Relaxed structures from a DFT study of Cd on W's site in free-standing monolayer 2H-WSe2

They can include metastable forms and reference structures, such as a clean host or a free molecule. Learned potentials proposed many of the starting structures, and made any amorphous part.

A slab (CdSe72W35, charge +2), relaxed in r2SCAN+rVV10:
108
Lattice="19.7951 0 0 -9.8975 17.143 0 0 0 19" pbc="T T F"
Se 6.602 1.915 7.832
Se 9.898 1.916 7.827
Se 13.193 1.915 7.832
Se 0 2.13 7.799
Se 4.956 4.766 7.832
Se 8.25 4.767 7.835
Se 11.545 4.767 7.835
Se 14.839 4.766 7.832
Se -1.671 4.859 7.813
Se 1.672 4.86 7.813
Se -3.309 7.643 7.832
Se 3.309 7.642 7.832
Se 6.605 7.619 7.827
Se 9.898 7.621 7.835
Se 13.191 7.62 7.827
Se 0 7.656 7.832
Se -4.937 10.463 7.832
Se -1.644 10.483 7.827
Se 1.645 10.483 7.827
Se 4.937 10.462 7.832
Se 8.252 10.474 7.832
Se 11.544 10.474 7.832
Se -6.528 13.271 7.813
Se -3.271 13.321 7.833
Se 0 13.332 7.827
Se 3.271 13.321 7.832
Se 6.529 13.272 7.813
Se -8.057 16.084 7.799
Se 8.057 16.085 7.798
Se -4.857 16.167 7.813
Se -1.628 16.194 7.832
Se 1.628 16.194 7.832
Se 4.856 16.167 7.812
Se 3.272 1.893 7.863
Se 16.524 1.894 7.862
Se 9.897 13.369 7.862
Cd 0.001 0.006 9.496
W 6.629 0.007 9.501
W 9.898 0.018 9.502
W 13.167 0.007 9.501
W 4.952 2.863 9.502
W 8.253 2.859 9.502
W 11.543 2.859 9.501
W 14.843 2.863 9.501
W -1.658 3.009 9.501
W 1.658 3.008 9.501
W -3.317 5.743 9.501
W 3.317 5.744 9.502
W 6.599 5.723 9.502
W 9.898 5.718 9.502
W 13.197 5.723 9.501
W 0 5.759 9.501
W -1.654 8.593 9.501
W 1.654 8.593 9.502
W 4.961 8.569 9.501
W 8.244 8.573 9.501
W 11.551 8.573 9.501
W 14.834 8.569 9.502
W -6.585 11.405 9.502
W -3.286 11.42 9.502
W 0 11.433 9.502
W 3.287 11.421 9.501
W 6.586 11.405 9.501
W 9.898 11.429 9.501
W -8.124 14.208 9.5
W 8.124 14.209 9.501
W -4.914 14.27 9.501
W -1.632 14.285 9.502
W 1.633 14.285 9.501
W 4.914 14.27 9.501
W -6.466 17.081 9.502
W 6.467 17.081 9.499
Se 3.272 1.893 11.14
Se 16.524 1.892 11.139
Se 9.898 13.37 11.139
Se 6.602 1.915 11.171
Se 9.898 1.916 11.176
Se 13.193 1.915 11.171
Se -0.001 2.128 11.202
Se 4.956 4.766 11.171
Se 8.25 4.767 11.168
Se 11.545 4.767 11.168
Se 14.839 4.766 11.171
Se -1.672 4.859 11.19
Se 1.671 4.859 11.189
Se -3.309 7.642 11.171
Se 3.309 7.642 11.171
Se 6.605 7.62 11.176
Se 9.898 7.621 11.168
Se 13.191 7.62 11.176
Se 0 7.656 11.17
Se -4.937 10.463 11.171
Se -1.644 10.483 11.176
Se 1.645 10.483 11.176
Se 4.937 10.463 11.171
Se 8.252 10.474 11.171
Se 11.543 10.474 11.171
Se -6.529 13.273 11.189
Se -3.271 13.321 11.17
Se 0 13.332 11.176
Se 3.272 13.322 11.17
Se 6.529 13.272 11.189
Se -8.058 16.086 11.202
Se 8.06 16.086 11.201
Se -4.856 16.167 11.19
Se -1.628 16.193 11.171
Se 1.629 16.194 11.171
Se 4.858 16.167 11.189

A slab (CdSe72W35, charge +2, net moment 2 μB), relaxed in r2SCAN+rVV10:
108
Lattice="19.7951 0 0 -9.8975 17.143 0 0 0 19" pbc="T T F"
Se 6.593 1.912 7.836
Se 9.898 1.911 7.827
Se 13.202 1.912 7.833
Se 0.002 2.172 7.794
Se 4.952 4.764 7.833
Se 8.248 4.759 7.837
Se 11.548 4.759 7.837
Se 14.844 4.764 7.831
Se -1.671 4.882 7.809
Se 1.673 4.883 7.81
Se 6.602 7.612 7.83
Se 9.898 7.606 7.833
Se 13.194 7.612 7.829
Se -3.31 7.652 7.832
Se 0 7.672 7.832
Se 3.311 7.652 7.833
Se 8.245 10.45 7.833
Se -4.942 10.468 7.831
Se -1.647 10.494 7.829
Se 1.647 10.494 7.829
Se 4.942 10.468 7.831
Se 11.551 10.451 7.833
Se -6.546 13.28 7.809
Se -3.28 13.327 7.835
Se 0 13.34 7.828
Se 3.281 13.326 7.835
Se 6.548 13.28 7.81
Se 9.898 13.295 7.843
Se -8.116 16.075 7.826
Se 8.116 16.078 7.826
Se -4.888 16.163 7.806
Se -1.64 16.197 7.837
Se 1.64 16.197 7.836
Se 4.886 16.161 7.806
Se 3.256 1.894 7.867
Se 16.54 1.894 7.864
W 6.601 0.004 9.503
W 9.898 0.018 9.502
W 13.194 0.005 9.501
Cd 0.001 0.059 9.496
W 4.942 2.862 9.503
W 8.25 2.852 9.503
W 11.546 2.852 9.502
W 14.854 2.861 9.501
W -1.655 3.037 9.501
W 1.656 3.039 9.502
W 6.595 5.715 9.503
W 9.898 5.709 9.502
W 13.201 5.715 9.502
W -3.316 5.752 9.501
W 0.001 5.776 9.502
W 3.317 5.753 9.503
W -1.655 8.604 9.502
W 1.655 8.604 9.503
W 4.962 8.575 9.503
W 8.247 8.554 9.502
W 11.549 8.554 9.503
W 14.834 8.575 9.502
W -3.295 11.425 9.502
W 0 11.443 9.502
W 3.295 11.425 9.502
W 6.588 11.404 9.503
W 9.898 11.392 9.502
W 13.208 11.405 9.502
W 8.181 14.159 9.503
W 11.614 14.159 9.501
W -4.931 14.276 9.502
W -1.637 14.289 9.502
W 1.638 14.288 9.502
W 4.931 14.276 9.502
W -6.487 17.077 9.504
W 6.49 17.076 9.499
Se 3.256 1.895 11.139
Se 16.541 1.893 11.136
Se 6.593 1.912 11.17
Se 9.899 1.911 11.178
Se 13.204 1.912 11.169
Se 0 2.17 11.206
Se 4.952 4.764 11.173
Se 8.248 4.759 11.168
Se 11.548 4.759 11.167
Se 14.845 4.763 11.171
Se -1.672 4.881 11.193
Se 1.672 4.882 11.195
Se 6.602 7.612 11.176
Se 9.898 7.606 11.172
Se 13.194 7.611 11.175
Se -3.31 7.652 11.171
Se 0 7.671 11.172
Se 3.31 7.652 11.172
Se -4.942 10.468 11.174
Se -1.647 10.494 11.176
Se 1.647 10.494 11.176
Se 4.942 10.468 11.174
Se 8.245 10.45 11.172
Se 11.551 10.45 11.172
Se -6.548 13.281 11.195
Se -3.28 13.326 11.169
Se 0 13.34 11.177
Se 3.281 13.327 11.169
Se 6.546 13.279 11.194
Se 9.898 13.296 11.162
Se -8.118 16.08 11.174
Se 8.12 16.076 11.174
Se -4.886 16.162 11.199
Se -1.64 16.197 11.168
Se 1.641 16.197 11.168
Se 4.89 16.163 11.196

A slab (CdSe72W35, charge +2, net moment 4 μB), relaxed in r2SCAN+rVV10:
108
Lattice="19.7951 0 0 -9.8975 17.143 0 0 0 19" pbc="T T F"
Se 6.611 1.91 7.836
Se 9.903 1.908 7.833
Se 13.204 1.902 7.829
Se 0.028 2.112 7.817
Se 1.673 4.849 7.813
Se 4.966 4.774 7.838
Se 8.258 4.759 7.837
Se 11.551 4.758 7.84
Se 14.851 4.755 7.831
Se -1.656 4.854 7.8
Se -3.31 7.636 7.836
Se 3.308 7.638 7.83
Se 6.604 7.615 7.838
Se 9.904 7.611 7.837
Se 13.196 7.611 7.833
Se 0.003 7.654 7.837
Se -4.947 10.471 7.836
Se -1.654 10.483 7.831
Se 1.639 10.48 7.833
Se 4.935 10.458 7.83
Se 8.246 10.454 7.838
Se 11.547 10.461 7.837
Se -6.561 13.301 7.819
Se -3.291 13.327 7.837
Se -0.01 13.332 7.831
Se 3.269 13.31 7.836
Se 6.534 13.267 7.816
Se -8.129 16.121 7.829
Se 4.863 16.147 7.801
Se 8.078 16.062 7.816
Se -4.902 16.172 7.816
Se -1.646 16.189 7.837
Se 1.628 16.188 7.837
Se 3.313 1.915 7.853
Se 16.543 1.876 7.863
Se 9.893 13.316 7.854
W 6.612 0.003 9.507
W 9.89 0.009 9.505
Cd 19.763 0.015 9.516
W 11.557 2.847 9.503
W 14.855 2.85 9.497
W 4.97 2.869 9.507
W 8.259 2.856 9.506
W -1.633 3.009 9.492
W 1.714 2.996 9.505
W -3.299 5.726 9.498
W 3.315 5.749 9.503
W 6.614 5.716 9.506
W 9.9 5.712 9.507
W 13.208 5.709 9.503
W -0.002 5.753 9.505
W -1.655 8.588 9.503
W 1.659 8.586 9.504
W 4.95 8.57 9.508
W 8.252 8.556 9.506
W 11.553 8.56 9.506
W 14.834 8.572 9.505
W -3.298 11.426 9.505
W -0.01 11.433 9.504
W 3.289 11.411 9.504
W 6.575 11.392 9.505
W 9.896 11.404 9.508
W 13.2 11.412 9.507
W -8.187 14.196 9.509
W 8.159 14.161 9.507
W -4.935 14.278 9.508
W -1.649 14.283 9.505
W 1.632 14.278 9.503
W 4.91 14.266 9.505
W 6.473 17.049 9.492
W -6.489 17.132 9.509
W 3.287 17.136 9.498
Se 16.547 1.873 11.123
Se 3.313 1.919 11.161
Se 6.612 1.911 11.177
Se 9.907 1.907 11.176
Se 13.21 1.901 11.169
Se 0.032 2.119 11.194
Se 14.855 4.75 11.167
Se -1.655 4.844 11.2
Se 4.964 4.774 11.173
Se 8.258 4.758 11.176
Se 11.554 4.756 11.168
Se 1.67 4.853 11.196
Se -3.307 7.632 11.168
Se 3.307 7.638 11.179
Se 6.603 7.615 11.176
Se 9.904 7.611 11.176
Se 13.199 7.608 11.177
Se 0.001 7.653 11.171
Se -4.946 10.469 11.175
Se -1.653 10.481 11.177
Se 1.638 10.481 11.175
Se 4.934 10.457 11.18
Se 8.244 10.455 11.175
Se 11.547 10.459 11.177
Se -6.559 13.299 11.198
Se -3.289 13.326 11.176
Se -0.008 13.332 11.177
Se 3.268 13.313 11.173
Se 6.527 13.267 11.194
Se 9.891 13.313 11.163
Se -8.123 16.119 11.194
Se 8.076 16.053 11.196
Se -4.899 16.172 11.199
Se -1.644 16.189 11.174
Se 1.632 16.188 11.168
Se 4.873 16.153 11.2

A slab (CdSe72W35, net moment 2 μB), relaxed in r2SCAN+rVV10:
108
Lattice="19.7951 0 0 -9.8975 17.143 0 0 0 19" pbc="T T F"
Se 6.588 1.903 7.835
Se 9.892 1.906 7.832
Se 13.189 1.909 7.834
Se -0.018 2.126 7.797
Se 4.944 4.752 7.835
Se 8.242 4.757 7.838
Se 11.541 4.76 7.835
Se 14.838 4.768 7.833
Se -1.676 4.856 7.816
Se 1.664 4.854 7.819
Se -3.306 7.643 7.829
Se 3.306 7.639 7.833
Se 6.599 7.611 7.833
Se 9.894 7.612 7.836
Se 13.192 7.614 7.834
Se 0 7.655 7.832
Se -4.93 10.456 7.829
Se -1.639 10.48 7.83
Se 1.65 10.482 7.829
Se 4.941 10.464 7.831
Se 8.249 10.465 7.835
Se 11.55 10.463 7.834
Se -6.528 13.261 7.817
Se -3.266 13.312 7.832
Se 0.007 13.328 7.829
Se 3.284 13.322 7.833
Se 6.554 13.286 7.822
Se -8.062 16.06 7.796
Se 8.097 16.102 7.788
Se -4.861 16.154 7.819
Se -1.627 16.184 7.833
Se 1.637 16.187 7.831
Se 4.887 16.173 7.822
Se 3.246 1.872 7.878
Se 16.503 1.9 7.858
Se 9.899 13.338 7.859
Cd 0.023 0.008 9.499
W 9.901 0.003 9.501
W 4.937 2.849 9.502
W 8.241 2.849 9.501
W 11.538 2.856 9.5
W 14.836 2.865 9.5
W -1.685 2.998 9.501
W 1.617 2.998 9.502
W 3.312 5.743 9.502
W 6.59 5.709 9.502
W 9.893 5.71 9.501
W 13.191 5.714 9.5
W -3.319 5.756 9.5
W -0.003 5.766 9.501
W -1.652 8.589 9.501
W 1.653 8.59 9.501
W 4.955 8.57 9.501
W 8.244 8.562 9.501
W 11.546 8.563 9.501
W 14.845 8.569 9.501
W -6.57 11.389 9.501
W -3.284 11.415 9.501
W 0.006 11.43 9.501
W 3.294 11.421 9.501
W 6.583 11.403 9.5
W 9.901 11.413 9.501
W -8.142 14.181 9.501
W 8.169 14.217 9.5
W -4.904 14.255 9.501
W -1.63 14.276 9.501
W 1.642 14.282 9.5
W 4.925 14.27 9.5
W -6.491 17.042 9.502
W -3.267 17.137 9.502
W 3.271 17.14 9.5
W 6.501 17.106 9.5
Se 3.246 1.872 11.126
Se 16.502 1.9 11.142
Se 9.899 13.338 11.143
Se 6.589 1.903 11.168
Se 9.893 1.906 11.169
Se 13.19 1.908 11.166
Se -0.019 2.124 11.204
Se 4.944 4.752 11.169
Se 8.243 4.757 11.164
Se 11.541 4.76 11.166
Se 14.838 4.768 11.167
Se -1.676 4.856 11.185
Se 1.663 4.854 11.184
Se -3.306 7.643 11.173
Se 3.306 7.64 11.17
Se 6.599 7.611 11.169
Se 9.894 7.612 11.166
Se 13.192 7.614 11.168
Se 0 7.655 11.171
Se -4.93 10.456 11.173
Se -1.639 10.48 11.172
Se 1.651 10.483 11.172
Se 4.941 10.465 11.171
Se 8.249 10.465 11.167
Se 11.55 10.463 11.168
Se -6.528 13.261 11.186
Se -3.266 13.312 11.17
Se 0.008 13.329 11.172
Se 3.284 13.323 11.167
Se 6.553 13.286 11.178
Se -8.063 16.06 11.206
Se 8.097 16.102 11.212
Se -4.86 16.154 11.185
Se -1.627 16.184 11.169
Se 1.637 16.187 11.17
Se 4.887 16.173 11.178

A slab (CdSe72W35), relaxed in r2SCAN+rVV10:
108
Lattice="19.7951 0 0 -9.8975 17.143 0 0 0 19" pbc="T T F"
Se 6.588 1.909 7.834
Se 9.893 1.911 7.833
Se 13.185 1.911 7.832
Se 16.498 1.912 7.848
Se 0.005 2.151 7.782
Se -1.67 4.842 7.829
Se 4.944 4.757 7.834
Se 8.243 4.763 7.837
Se 11.541 4.766 7.835
Se 14.836 4.767 7.835
Se 1.669 4.877 7.806
Se -3.308 7.641 7.829
Se 3.307 7.65 7.832
Se 6.598 7.618 7.833
Se 9.894 7.617 7.835
Se 13.19 7.619 7.832
Se -0.004 7.662 7.83
Se -4.938 10.464 7.829
Se -1.644 10.484 7.83
Se 1.647 10.488 7.829
Se 4.937 10.471 7.829
Se 8.244 10.468 7.832
Se 11.543 10.47 7.835
Se -6.543 13.282 7.83
Se -3.268 13.315 7.83
Se 0.006 13.332 7.829
Se 3.282 13.327 7.83
Se 6.556 13.289 7.829
Se 9.901 13.337 7.848
Se -8.039 16.079 7.784
Se 8.119 16.119 7.819
Se -4.844 16.156 7.807
Se -1.623 16.188 7.833
Se 1.637 16.189 7.829
Se 4.887 16.182 7.829
Se 3.235 1.872 7.889
Cd 0.058 0.042 9.5
W 9.904 0.006 9.5
W 13.162 0.003 9.5
W 4.938 2.855 9.5
W 8.241 2.855 9.5
W 11.54 2.861 9.5
W 14.833 2.86 9.5
W -1.7 2.965 9.5
W 1.605 3.037 9.5
W 6.59 5.715 9.5
W 9.893 5.715 9.5
W 13.19 5.72 9.5
W -3.318 5.752 9.5
W 0.008 5.773 9.5
W 3.312 5.753 9.5
W -1.656 8.592 9.5
W 1.65 8.596 9.5
W 4.953 8.58 9.5
W 8.245 8.568 9.5
W 11.545 8.568 9.5
W 14.84 8.572 9.5
W -6.579 11.4 9.5
W -3.289 11.419 9.5
W 0.002 11.434 9.5
W 3.291 11.429 9.5
W 6.58 11.402 9.5
W 9.89 11.421 9.5
W -8.184 14.194 9.5
W 8.183 14.235 9.5
W -4.898 14.27 9.5
W -1.632 14.28 9.5
W 1.642 14.285 9.5
W 4.918 14.271 9.5
W -6.469 17.021 9.5
W -3.264 17.141 9.5
W 6.52 17.117 9.5
Se 3.235 1.872 11.11
Se 6.588 1.909 11.166
Se 9.893 1.911 11.168
Se 13.185 1.911 11.169
Se 16.498 1.912 11.153
Se 0.005 2.151 11.218
Se -1.67 4.842 11.171
Se 4.944 4.757 11.166
Se 8.242 4.762 11.163
Se 11.54 4.766 11.166
Se 14.836 4.767 11.165
Se 1.669 4.877 11.194
Se -3.308 7.641 11.171
Se 3.307 7.65 11.168
Se 6.598 7.617 11.168
Se 9.894 7.617 11.166
Se 13.19 7.619 11.169
Se -0.004 7.662 11.17
Se -4.938 10.464 11.171
Se -1.644 10.483 11.171
Se 1.647 10.488 11.172
Se 4.937 10.471 11.172
Se 8.244 10.468 11.169
Se 11.543 10.47 11.166
Se -6.543 13.282 11.171
Se -3.268 13.315 11.17
Se 0.006 13.332 11.172
Se 3.282 13.327 11.17
Se 6.556 13.289 11.172
Se 9.901 13.337 11.153
Se -8.039 16.079 11.217
Se 8.119 16.119 11.182
Se -4.844 16.156 11.194
Se -1.623 16.188 11.168
Se 1.637 16.189 11.172
Se 4.887 16.182 11.172

A slab (CdSe72W35, net moment 4 μB), relaxed in r2SCAN+rVV10:
108
Lattice="19.7951 0 0 -9.8975 17.143 0 0 0 19" pbc="T T F"
Se 6.603 1.909 7.839
Se 9.898 1.91 7.837
Se 13.194 1.908 7.838
Se 0.004 2.107 7.793
Se -1.664 4.844 7.818
Se 1.666 4.845 7.818
Se 4.954 4.769 7.838
Se 8.25 4.764 7.84
Se 11.547 4.763 7.84
Se 14.844 4.767 7.838
Se -3.305 7.641 7.835
Se 3.305 7.642 7.835
Se 6.601 7.618 7.837
Se 9.898 7.617 7.84
Se 13.195 7.618 7.836
Se 0 7.653 7.837
Se -4.939 10.467 7.836
Se -1.645 10.484 7.833
Se 1.645 10.484 7.834
Se 4.938 10.466 7.835
Se 8.246 10.467 7.838
Se 11.549 10.469 7.838
Se -6.54 13.289 7.81
Se -3.277 13.324 7.838
Se -0.001 13.333 7.833
Se 3.275 13.323 7.837
Se 6.539 13.284 7.812
Se -8.102 16.098 7.815
Se 8.098 16.092 7.808
Se -4.884 16.166 7.811
Se -1.636 16.191 7.836
Se 1.634 16.191 7.836
Se 4.883 16.166 7.814
Se 3.287 1.906 7.862
Se 16.512 1.902 7.862
Se 9.896 13.336 7.86
Cd -0.002 0.017 9.495
W 9.897 0.007 9.504
W 4.956 2.864 9.504
W 8.252 2.859 9.505
W 11.545 2.858 9.504
W 14.842 2.862 9.503
W -1.668 2.987 9.502
W 1.672 2.99 9.502
W -3.309 5.748 9.503
W 3.311 5.749 9.504
W 6.601 5.718 9.505
W 9.898 5.714 9.505
W 13.196 5.718 9.504
W 0.001 5.758 9.503
W -1.653 8.591 9.504
W 1.653 8.591 9.504
W 4.952 8.573 9.504
W 8.246 8.568 9.504
W 11.55 8.568 9.504
W 14.843 8.573 9.504
W -6.582 11.414 9.504
W -3.29 11.422 9.504
W -0.001 11.434 9.504
W 3.289 11.422 9.504
W 6.581 11.41 9.504
W 9.897 11.415 9.503
W -8.152 14.19 9.502
W 8.15 14.192 9.502
W -4.923 14.273 9.503
W -1.637 14.286 9.504
W 1.636 14.286 9.504
W 4.921 14.27 9.503
W -6.477 17.107 9.502
W -3.279 17.139 9.504
W 3.277 17.139 9.503
W 6.482 17.103 9.502
Se 3.286 1.905 11.144
Se 16.513 1.901 11.142
Se 9.896 13.337 11.145
Se 6.602 1.909 11.169
Se 9.899 1.91 11.172
Se 13.195 1.908 11.169
Se 0.003 2.102 11.207
Se -1.663 4.842 11.188
Se 1.665 4.844 11.188
Se 4.953 4.768 11.17
Se 8.25 4.764 11.169
Se 11.547 4.763 11.169
Se 14.844 4.767 11.169
Se -3.305 7.641 11.173
Se 3.305 7.641 11.174
Se 6.601 7.618 11.172
Se 9.898 7.617 11.169
Se 13.195 7.618 11.172
Se 0 7.652 11.171
Se -4.939 10.468 11.172
Se -1.646 10.484 11.175
Se 1.645 10.484 11.174
Se 4.938 10.467 11.173
Se 8.246 10.468 11.17
Se 11.549 10.469 11.169
Se -6.541 13.29 11.196
Se -3.277 13.324 11.169
Se 0 13.333 11.175
Se 3.276 13.324 11.17
Se 6.54 13.286 11.193
Se -8.106 16.1 11.186
Se 8.103 16.094 11.193
Se -4.886 16.166 11.195
Se -1.636 16.191 11.172
Se 1.635 16.191 11.172
Se 4.885 16.166 11.192

A slab (CdSe72W35, charge +1, net moment 1 μB), relaxed in r2SCAN+rVV10:
108
Lattice="19.7951 0 0 -9.8975 17.143 0 0 0 19" pbc="T T F"
Se 6.596 1.911 7.832
Se 9.898 1.912 7.83
Se 13.199 1.911 7.832
Se 0 2.167 7.787
Se 4.952 4.762 7.833
Se 8.248 4.762 7.836
Se 11.547 4.763 7.836
Se 14.843 4.762 7.833
Se -1.671 4.874 7.813
Se 1.672 4.874 7.813
Se -3.309 7.649 7.831
Se 3.31 7.649 7.831
Se 6.603 7.616 7.83
Se 9.898 7.613 7.833
Se 13.193 7.616 7.83
Se 0 7.666 7.831
Se -4.938 10.466 7.828
Se -1.646 10.489 7.828
Se 1.647 10.489 7.828
Se 4.938 10.466 7.828
Se 8.247 10.463 7.832
Se 11.549 10.463 7.832
Se -6.547 13.279 7.822
Se -3.277 13.323 7.831
Se 0 13.335 7.828
Se 3.277 13.323 7.831
Se 6.547 13.279 7.823
Se 9.898 13.325 7.848
Se -8.087 16.088 7.798
Se 8.089 16.089 7.799
Se -4.871 16.168 7.817
Se -1.632 16.192 7.832
Se 1.633 16.192 7.832
Se 4.871 16.168 7.817
Se 3.257 1.891 7.87
Se 16.538 1.892 7.869
W 6.624 0.004 9.5
W 9.898 0.011 9.5
W 13.171 0.005 9.5
Cd 0.002 0.054 9.497
W 4.946 2.858 9.501
W 8.248 2.856 9.5
W 11.547 2.856 9.501
W 14.849 2.858 9.5
W -1.651 3.024 9.501
W 1.65 3.025 9.501
W 6.596 5.717 9.5
W 9.898 5.713 9.5
W 13.199 5.717 9.5
W -3.317 5.752 9.5
W 0 5.774 9.5
W 3.317 5.753 9.5
W -1.654 8.598 9.5
W 1.655 8.598 9.5
W 4.958 8.574 9.5
W 8.247 8.563 9.5
W 11.548 8.563 9.5
W 14.837 8.574 9.5
W -6.581 11.399 9.5
W -3.291 11.424 9.5
W 0 11.437 9.5
W 3.292 11.424 9.5
W 6.581 11.399 9.5
W 9.897 11.41 9.5
W -8.176 14.197 9.5
W 8.177 14.198 9.5
W -4.916 14.271 9.5
W -1.637 14.284 9.5
W 1.637 14.284 9.5
W 4.916 14.271 9.5
W -6.499 17.062 9.501
W 6.5 17.063 9.5
Se 3.257 1.891 11.131
Se 16.538 1.891 11.132
Se 6.596 1.911 11.169
Se 9.898 1.912 11.171
Se 13.199 1.911 11.169
Se 0 2.166 11.213
Se 4.952 4.762 11.168
Se 8.248 4.762 11.165
Se 11.547 4.763 11.165
Se 14.843 4.762 11.168
Se -1.672 4.874 11.188
Se 1.672 4.874 11.188
Se -3.309 7.649 11.17
Se 3.31 7.649 11.17
Se 6.603 7.616 11.171
Se 9.898 7.613 11.168
Se 13.193 7.616 11.171
Se 0 7.666 11.17
Se -4.938 10.466 11.172
Se -1.646 10.489 11.173
Se 1.647 10.489 11.173
Se 4.938 10.466 11.172
Se 8.247 10.463 11.169
Se 11.548 10.463 11.169
Se -6.547 13.279 11.178
Se -3.277 13.323 11.169
Se 0 13.335 11.173
Se 3.277 13.323 11.17
Se 6.548 13.28 11.178
Se 9.898 13.326 11.152
Se -8.088 16.089 11.201
Se 8.091 16.091 11.199
Se -4.87 16.168 11.184
Se -1.632 16.192 11.169
Se 1.633 16.192 11.169
Se 4.872 16.168 11.184

A slab (CdSe72W35, charge +1, net moment 3 μB), relaxed in r2SCAN+rVV10:
108
Lattice="19.7951 0 0 -9.8975 17.143 0 0 0 19" pbc="T T F"
Se 3.308 1.921 7.85
Se 6.61 1.912 7.836
Se 9.905 1.907 7.831
Se 13.209 1.903 7.834
Se 0.033 2.127 7.801
Se 4.963 4.775 7.833
Se 8.257 4.761 7.835
Se 11.555 4.756 7.838
Se 14.853 4.752 7.834
Se -1.66 4.854 7.814
Se 1.677 4.859 7.815
Se -3.308 7.64 7.835
Se 3.305 7.644 7.83
Se 6.603 7.614 7.833
Se 9.902 7.608 7.835
Se 13.197 7.609 7.831
Se -0.002 7.658 7.833
Se -4.951 10.471 7.834
Se -1.656 10.487 7.83
Se 1.636 10.483 7.831
Se 4.93 10.457 7.829
Se 8.242 10.454 7.832
Se 11.546 10.458 7.835
Se -6.562 13.301 7.809
Se -3.293 13.329 7.837
Se -0.013 13.333 7.83
Se 3.265 13.315 7.833
Se 6.527 13.26 7.812
Se 9.888 13.313 7.849
Se 8.076 16.047 7.801
Se -8.135 16.12 7.826
Se -4.906 16.174 7.811
Se -1.647 16.194 7.834
Se 1.627 16.187 7.835
Se 4.867 16.152 7.812
Se 16.552 1.871 7.873
W 6.605 0.002 9.502
W 9.891 0.009 9.502
Cd 19.753 0.025 9.498
W 11.555 2.848 9.502
W 14.862 2.848 9.501
W 4.966 2.873 9.502
W 8.261 2.857 9.502
W -1.619 3.001 9.5
W 1.706 3.002 9.501
W -3.308 5.737 9.501
W 6.608 5.716 9.502
W 9.904 5.709 9.502
W 13.207 5.709 9.502
W 0.002 5.764 9.501
W 3.32 5.756 9.502
W -1.656 8.594 9.502
W 1.651 8.591 9.502
W 4.952 8.569 9.502
W 8.249 8.559 9.502
W 11.552 8.557 9.502
W 14.835 8.572 9.502
W -3.302 11.425 9.502
W -0.011 11.435 9.502
W 3.284 11.416 9.501
W 6.573 11.39 9.501
W 9.892 11.401 9.501
W 13.198 11.419 9.502
W -8.188 14.19 9.501
W 8.15 14.159 9.5
W -4.944 14.281 9.502
W -1.648 14.289 9.502
W 1.627 14.28 9.502
W 4.909 14.259 9.5
W 6.489 17.044 9.5
W -6.492 17.136 9.501
W 3.277 17.138 9.501
Se 16.553 1.871 11.128
Se 3.307 1.921 11.153
Se 6.61 1.912 11.168
Se 9.905 1.907 11.173
Se 13.209 1.903 11.168
Se 0.033 2.125 11.199
Se 4.963 4.775 11.171
Se 8.257 4.761 11.169
Se 11.555 4.756 11.165
Se 14.853 4.751 11.169
Se -1.66 4.853 11.188
Se 1.676 4.859 11.188
Se -3.309 7.64 11.168
Se 3.306 7.644 11.174
Se 6.604 7.614 11.17
Se 9.902 7.609 11.169
Se 13.197 7.609 11.172
Se -0.002 7.658 11.171
Se -4.951 10.471 11.17
Se -1.656 10.487 11.174
Se 1.637 10.483 11.173
Se 4.93 10.457 11.173
Se 8.242 10.454 11.17
Se 11.546 10.459 11.168
Se -6.563 13.301 11.194
Se -3.293 13.329 11.166
Se -0.012 13.333 11.174
Se 3.266 13.315 11.17
Se 6.528 13.261 11.189
Se 9.887 13.313 11.152
Se 8.077 16.048 11.197
Se -8.137 16.121 11.175
Se -4.907 16.174 11.193
Se -1.647 16.194 11.17
Se 1.628 16.188 11.168
Se 4.868 16.152 11.189
